Relaxed structures: I4/mmm Ba4As2O(001) on R-3m Ge4As2Te7(0001)

5 cells of Ba4As2O(001) on 9 of Ge4As2Te7(0001), with [1-10] along [10-10]; the film is strained by +2.6% and −1.2% in the plane and −0.2% along its normal. The learned potential PET-MAD placed the film on the substrate, for up to three pairs of terminations. DFT then relaxed up to 6 Å on each side of the interface, with the rest of the substrate held and the rest of the film rigid, and the same atoms of each slab alone.

The interface (48 As, 60 Ba, 36 Ge, 15 O and 63 Te atoms), relaxed in r2SCAN+rVV10:
222
Lattice="0 7.1746 0 -18.6403 -3.5873 0 0 0 60.48" pbc="T T F"
Te -16.568 0.001 6.77
Te -12.425 0.001 6.77
Te -8.283 0.001 6.77
Te -4.141 0.001 6.77
Te 0.001 0.001 6.77
Te -14.497 3.588 6.77
Te -10.354 3.588 6.77
Te -6.212 3.588 6.77
Te -2.07 3.588 6.77
As -14.497 -1.196 8.306
As -10.355 -1.196 8.306
As -6.213 -1.195 8.306
As -16.568 2.392 8.306
As -12.426 2.392 8.306
As -8.284 2.392 8.306
As -4.141 2.392 8.306
As 0.001 2.392 8.306
As -2.07 5.979 8.306
Te -16.565 -2.39 10.142
Te -12.422 -2.39 10.142
Te -18.636 1.198 10.142
Te -14.494 1.198 10.142
Te -10.351 1.198 10.142
Te -6.209 1.198 10.142
Te -2.067 1.198 10.142
Te -8.28 4.785 10.142
Te -4.138 4.785 10.142
Ge -16.569 0 11.807
Ge -12.427 0 11.807
Ge -8.285 0 11.807
Ge -4.142 0 11.807
Ge 0 0 11.807
Ge -14.498 3.587 11.807
Ge -10.356 3.587 11.807
Ge -6.213 3.587 11.807
Ge -2.071 3.587 11.807
Te -14.498 -1.196 13.602
Te -10.356 -1.196 13.602
Te -6.213 -1.196 13.602
Te -16.569 2.391 13.602
Te -12.427 2.392 13.602
Te -8.285 2.391 13.602
Te -4.142 2.392 13.602
Te 0 2.392 13.602
Te -2.071 5.979 13.602
Ge -16.569 -2.392 15.315
Ge -12.427 -2.392 15.315
Ge -14.498 1.196 15.315
Ge -10.356 1.196 15.315
Ge -6.213 1.196 15.315
Ge -2.071 1.196 15.315
Ge -8.285 4.783 15.315
Ge -4.142 4.783 15.315
Ge 0 4.783 15.315
Te -16.569 0 17.076
Te -12.427 0 17.076
Te -8.285 0 17.076
Te -4.142 0 17.076
Te 0 0 17.076
Te -14.498 3.587 17.076
Te -10.356 3.587 17.076
Te -6.213 3.587 17.076
Te -2.071 3.587 17.076
Ge -14.498 -1.196 18.836
Ge -10.356 -1.196 18.836
Ge -6.213 -1.196 18.836
Ge -16.569 2.391 18.836
Ge -12.427 2.391 18.836
Ge -8.285 2.391 18.836
Ge -4.142 2.392 18.836
Ge 0 2.392 18.836
Ge -2.071 5.979 18.836
Te -16.569 -2.392 20.549
Te -12.427 -2.392 20.549
Te -14.498 1.196 20.549
Te -10.356 1.196 20.549
Te -6.213 1.196 20.549
Te -2.071 1.196 20.549
Te -8.285 4.783 20.549
Te -4.142 4.783 20.549
Te 0 4.783 20.549
Ge -16.569 0 22.345
Ge -12.427 0 22.345
Ge -8.285 0 22.345
Ge -4.142 0 22.345
Ge 0 0 22.345
Ge -14.498 3.587 22.345
Ge -10.356 3.587 22.345
Ge -6.213 3.587 22.345
Ge -2.071 3.587 22.345
Te -10.327 -1.204 24.002
Te -6.213 -1.19 24.032
Te -16.565 2.396 24.037
Te -12.453 2.387 23.999
Te -4.097 2.41 23.964
Te -0.046 2.411 23.965
Te -2.07 5.97 24.039
Te -14.49 -1.162 24.066
Te -8.29 2.421 24.066
As -14.485 1.501 25.549
As -8.293 5.087 25.549
As -16.468 -2.018 25.712
As -6.312 1.568 25.709
As -2.071 0.967 25.915
As -4.057 4.727 25.966
As -0.075 4.733 25.963
As -10.563 0.941 26.912
As -12.197 4.503 26.929
Te -8.153 0.13 27.278
Te -14.624 3.728 27.286
Te -16.6 0.09 27.427
Te -2.072 3.432 27.441
Te -6.178 3.671 27.427
Te -4.04 -0.138 27.472
Te -0.086 7.049 27.461
Te -12.158 -0.942 28.942
Te -10.582 2.647 28.948
Ba -14.016 1.75 30.053
Ba -8.701 5.327 30.054
Ba -2.039 5.62 30.137
Ba -17.228 -1.922 30.226
Ba -5.481 1.681 30.23
As -13.73 -1.917 30.907
As -8.982 1.674 30.896
As -17.168 1.827 30.986
As -2.034 1.768 31.007
As -5.547 5.415 30.987
O -13.245 1.748 32.64
O -9.468 5.334 32.639
Ba -11.403 -0.108 32.752
Ba -11.31 3.478 32.757
O -5.777 1.784 33.24
Ba -3.854 3.587 33.202
Ba -0.216 3.586 33.199
O -16.936 -1.804 33.253
Ba -15.163 0.025 33.263
Ba -7.605 -0.018 33.267
Ba -3.875 0.004 33.327
Ba -0.195 0.002 33.328
Ba -15.106 3.57 33.274
Ba -7.55 3.612 33.265
O -2.036 5.383 33.535
As -13.219 -1.795 35.553
As -16.947 1.792 35.553
As -9.491 1.792 35.553
As -2.035 1.792 35.553
As -5.763 5.38 35.553
Ba -16.95 -1.793 36.237
Ba -9.494 -1.793 36.237
Ba -13.222 1.794 36.237
Ba -5.766 1.794 36.237
Ba -2.038 5.381 36.237
Ba -13.222 -1.793 38.812
Ba -16.95 1.794 38.812
Ba -9.494 1.794 38.812
Ba -2.038 1.794 38.812
Ba -5.766 5.382 38.812
As -16.953 -1.794 39.498
As -9.497 -1.794 39.498
As -13.225 1.793 39.498
As -5.769 1.793 39.498
As -2.041 5.38 39.498
O -13.221 -1.792 41.824
Ba -15.085 0.001 41.824
Ba -11.356 0 41.825
Ba -7.629 0.001 41.824
Ba -3.9 0 41.825
Ba -0.173 0 41.824
O -16.949 1.795 41.824
O -9.492 1.795 41.824
O -2.036 1.795 41.824
Ba -15.084 3.587 41.825
Ba -11.357 3.588 41.824
Ba -7.628 3.587 41.825
Ba -3.901 3.588 41.824
Ba -0.172 3.587 41.825
O -5.764 5.382 41.824
As -16.947 -1.795 44.152
As -9.491 -1.795 44.152
As -13.219 1.792 44.152
As -5.763 1.792 44.152
As -2.035 5.38 44.152
Ba -13.222 -1.793 44.837
Ba -16.95 1.794 44.837
Ba -9.494 1.794 44.837
Ba -2.038 1.794 44.837
Ba -5.766 5.381 44.837
Ba -16.95 -1.793 47.412
Ba -9.494 -1.793 47.412
Ba -13.222 1.794 47.412
Ba -5.766 1.794 47.412
Ba -2.038 5.382 47.412
As -13.225 -1.794 48.098
As -16.953 1.793 48.098
As -9.497 1.793 48.098
As -2.041 1.793 48.098
As -5.769 5.38 48.098
Ba -15.078 -0.003 50.569
Ba -11.358 0 50.57
Ba -7.622 -0.003 50.569
Ba -3.902 0 50.57
Ba -0.166 -0.003 50.569
Ba -15.086 3.587 50.57
Ba -11.35 3.585 50.569
Ba -7.63 3.587 50.57
Ba -3.894 3.585 50.569
Ba -0.174 3.587 50.57
O -16.942 -1.793 50.96
O -9.485 -1.794 50.96
O -13.213 1.794 50.96
O -5.757 1.794 50.96
O -2.029 5.381 50.96
As -13.213 -1.805 52.8
As -16.941 1.782 52.8
As -9.485 1.782 52.8
As -2.029 1.782 52.8
As -5.757 5.37 52.8
Ba -16.952 -1.78 53.525
Ba -9.496 -1.78 53.525
Ba -13.224 1.807 53.525
Ba -5.768 1.808 53.525
Ba -2.04 5.395 53.525

The strained slab of I4/mmm Ba4As2O(001) alone (30 As, 60 Ba and 15 O atoms), relaxed in r2SCAN+rVV10:
105
Lattice="0 7.1746 0 -18.6403 -3.5873 0 0 0 38.4" pbc="T T F"
Ba -16.978 -1.728 7.559
Ba -9.487 -1.734 7.564
Ba -13.119 1.862 7.555
Ba -5.738 1.853 7.553
Ba -1.969 5.436 7.568
As -13.16 -1.741 8.208
As -16.954 1.85 8.222
As -1.98 1.843 8.223
As -9.474 1.85 8.199
As -5.721 5.438 8.21
O -16.915 -1.744 10.107
O -9.459 -1.735 10.118
O -5.736 1.847 10.097
O -13.177 1.856 10.102
O -2.002 5.444 10.124
Ba -14.974 -0.023 10.427
Ba -15.129 3.557 10.436
Ba -3.933 3.714 10.448
Ba -7.487 -0.063 10.458
Ba -3.802 0.132 10.455
Ba -0.143 0.061 10.49
Ba -11.213 0.175 10.473
Ba -7.701 3.533 10.452
Ba -0.134 3.648 10.48
Ba -11.433 3.769 10.481
As -13.19 -1.738 12.928
As -16.918 1.85 12.928
As -9.461 1.85 12.928
As -2.005 1.85 12.928
As -5.733 5.437 12.928
Ba -16.921 -1.736 13.613
Ba -9.464 -1.736 13.613
Ba -13.193 1.852 13.613
Ba -5.737 1.852 13.613
Ba -2.008 5.439 13.613
Ba -13.193 -1.735 16.188
Ba -16.921 1.852 16.188
Ba -9.465 1.852 16.188
Ba -2.009 1.852 16.188
Ba -5.737 5.439 16.188
As -16.924 -1.737 16.874
As -9.467 -1.737 16.874
As -13.195 1.851 16.874
As -5.739 1.851 16.874
As -2.011 5.438 16.874
O -13.191 -1.735 19.2
Ba -15.056 0.058 19.2
Ba -11.327 0.057 19.201
Ba -7.6 0.058 19.2
Ba -3.871 0.057 19.201
Ba -0.144 0.058 19.2
O -16.919 1.853 19.2
O -9.463 1.853 19.2
O -2.007 1.853 19.2
Ba -15.055 3.645 19.201
Ba -11.328 3.645 19.2
Ba -7.599 3.645 19.201
Ba -3.872 3.645 19.2
Ba -0.143 3.645 19.201
O -5.735 5.44 19.2
As -16.918 -1.738 21.528
As -9.461 -1.738 21.528
As -13.19 1.85 21.528
As -5.733 1.85 21.528
As -2.005 5.437 21.528
Ba -13.193 -1.736 22.213
Ba -16.921 1.852 22.213
Ba -9.464 1.852 22.213
Ba -2.008 1.852 22.213
Ba -5.737 5.439 22.213
Ba -16.921 -1.735 24.788
Ba -9.465 -1.735 24.788
Ba -13.193 1.852 24.788
Ba -5.737 1.852 24.788
Ba -2.009 5.439 24.788
As -13.195 -1.737 25.474
As -16.924 1.851 25.474
As -9.467 1.851 25.474
As -2.011 1.851 25.474
As -5.739 5.438 25.474
Ba -15.049 0.055 27.945
Ba -11.329 0.057 27.945
Ba -7.593 0.055 27.945
Ba -3.872 0.057 27.945
Ba -0.137 0.055 27.945
Ba -15.056 3.644 27.945
Ba -11.321 3.642 27.945
Ba -7.6 3.644 27.945
Ba -3.865 3.642 27.945
Ba -0.144 3.644 27.945
O -16.912 -1.736 28.336
O -9.456 -1.736 28.336
O -13.184 1.851 28.336
O -5.728 1.851 28.336
O -2 5.439 28.336
As -13.184 -1.748 30.175
As -16.912 1.84 30.175
As -9.455 1.84 30.175
As -1.999 1.84 30.175
As -5.727 5.427 30.175
Ba -16.923 -1.722 30.901
Ba -9.467 -1.722 30.901
Ba -13.195 1.865 30.901
Ba -5.739 1.865 30.901
Ba -2.01 5.452 30.901
